Relaxed structures from a DFT study of these cases:
- a 2-atom Ru cluster on bare IrO2(110)
- a single Ru adatom on bare IrO2(110)
- a 3-atom Ru cluster on bare IrO2(110)
- a 4-atom Ru cluster on bare IrO2(110)
- a 5-atom Ru cluster on bare IrO2(110)
- a 6-atom Ru cluster on bare IrO2(110)

They can include metastable forms and reference structures, such as a clean host or a free molecule. Learned potentials proposed many of the starting structures, and made any amorphous part.

A slab (Ir36O72Ru6), relaxed in PBEsol with the first 36 atoms held:
114
Lattice="11.395 0 0 -4.3741 10.5221 0 0 0 27.2" pbc="T T F"
O 0 0 2
O 8.767 1.754 2
O 6.139 3.507 2
O 3.51 5.261 2
O 0.882 7.015 2
O -1.746 8.768 2
O 2.398 0.748 3.21
Ir 4.383 0.877 3.21
Ir 10.081 0.877 3.21
O 6.369 1.006 3.21
O -0.23 2.501 3.21
Ir 1.755 2.63 3.21
Ir 7.453 2.63 3.21
O 3.741 2.76 3.21
O 8.536 4.255 3.21
Ir -0.873 4.384 3.21
Ir 4.824 4.384 3.21
O 1.112 4.514 3.21
O 5.908 6.008 3.21
Ir 2.196 6.138 3.21
Ir 7.894 6.138 3.21
O -1.516 6.267 3.21
O 3.28 7.762 3.21
Ir -0.432 7.892 3.21
Ir 5.266 7.892 3.21
O 7.251 8.021 3.21
O 0.652 9.516 3.21
Ir -3.06 9.645 3.21
Ir 2.638 9.645 3.21
O 4.623 9.775 3.21
O 0 0 4.419
O 8.767 1.754 4.419
O 6.139 3.507 4.419
O 3.51 5.261 4.419
O 0.882 7.015 4.419
O -1.746 8.768 4.419
O 4.234 0.675 5.144
O 1.626 2.415 5.144
O -0.972 4.188 5.132
O 7.77 5.939 5.13
O 5.129 7.7 5.13
O 2.494 9.478 5.132
O 6.742 1.573 6.293
O 4.116 3.322 6.297
O 1.493 5.075 6.293
Ir 9.181 5.198 6.325
O -1.143 6.831 6.293
Ir 6.541 6.957 6.333
O 7.624 8.579 6.292
Ir 3.904 8.719 6.325
O 5.001 10.336 6.293
Ir 3.032 1.698 6.365
Ir 8.731 1.696 6.364
O -0.677 1.825 6.442
Ir 0.417 3.444 6.351
Ir 6.101 3.451 6.368
O 8.092 3.575 6.419
Ir 3.474 5.204 6.368
O 5.456 5.33 6.396
Ir 0.843 6.959 6.365
O 2.823 7.09 6.42
Ir -1.784 8.714 6.375
O 0.2 8.844 6.442
Ir 1.274 10.476 6.351
Ir 6.986 10.466 6.375
O 1.947 0.072 6.452
O -0.807 4.465 7.545
O 7.906 6.094 7.526
O 5.221 7.886 7.526
O 2.686 9.738 7.545
O 4.423 0.943 7.591
O 1.801 2.692 7.591
O 8.697 1.644 8.323
O 6.053 3.355 8.332
O 3.403 5.123 8.332
O 0.808 6.908 8.323
O -1.788 8.685 8.34
O 6.96 10.451 8.34
O 5.835 5.898 9.193
O 7.17 7.898 9.228
Ir 4.286 0.767 9.534
Ir 1.691 2.498 9.534
Ir -0.929 4.241 9.467
Ir 4.756 4.281 9.52
Ir 7.816 6.019 9.5
Ir 5.185 7.774 9.5
Ir -3.147 9.515 9.529
Ir 2.527 9.539 9.466
Ir 9.971 0.755 9.569
O -0.291 2.373 9.625
Ir 7.403 2.509 9.563
O 8.497 4.126 9.568
Ir 2.103 6.045 9.563
O -1.575 6.113 9.621
Ir -0.502 7.743 9.569
O 3.176 7.676 9.568
O 0.556 9.411 9.626
O 4.503 9.66 9.621
O 2.317 0.626 9.708
O 6.275 0.896 9.659
O 3.667 2.649 9.729
O 1.047 4.385 9.659
O 8.696 1.65 10.737
O 0.813 6.91 10.737
O 6.198 3.581 10.811
O 3.557 5.344 10.811
O -1.95 8.45 10.82
O 6.806 10.212 10.82
Ru 6.756 5.263 11.779
Ru 4.892 6.508 11.781
Ru 8.107 7.28 11.789
Ru 6.242 8.526 11.789
Ru 7.439 6.271 13.799
Ru 5.566 7.525 13.8
